Relaxed structures from a DFT study of the gas-phase abstraction Mo(N(CH3)2)4 + OH → Mo(CH3NCH2)(N(CH3)2)3 + H2O

They can include metastable forms and fragments. Learned potentials proposed many of the starting structures.

The reactants' complex (8 C, 25 H, 1 Mo, 4 N and 1 O atoms, doublet), relaxed in ωB97X-D3(BJ):
39
pbc="F F F"
Mo 0.369 -0.105 -0.077
C -1.307 -1.779 -1.895
H -1.89 -1.777 -0.963
H -0.965 -2.818 -2.07
H -1.991 -1.514 -2.725
N -0.178 -0.872 -1.807
C 0.649 -0.932 -2.996
H 1.103 -1.935 -3.143
H 0.046 -0.716 -3.898
H 1.456 -0.188 -2.947
C 0.479 2.914 -0.294
H 0.993 3.304 -1.193
H 0.531 3.702 0.481
H -0.574 2.749 -0.554
N 1.097 1.687 0.175
C 2.49 1.897 0.532
H 3.108 2.133 -0.354
H 2.916 1.002 0.999
H 2.567 2.74 1.244
C 1.658 -1.761 2.089
H 1.711 -2.866 2.092
H 2.533 -1.374 1.554
H 1.686 -1.42 3.141
N 0.439 -1.308 1.439
C -0.74 -1.905 2.05
H -0.817 -1.629 3.119
H -1.656 -1.58 1.542
H -0.687 -3.008 1.996
C -2.528 0.832 -0.657
H -2.83 1.897 -0.632
H -3.425 0.238 -0.392
H -2.229 0.587 -1.682
N -1.436 0.589 0.268
C -1.73 1.163 1.572
H -1.858 2.26 1.502
H -0.912 0.96 2.277
H -2.666 0.746 1.99
O 2.239 -0.644 -0.531
H 2.351 -1.269 -1.251
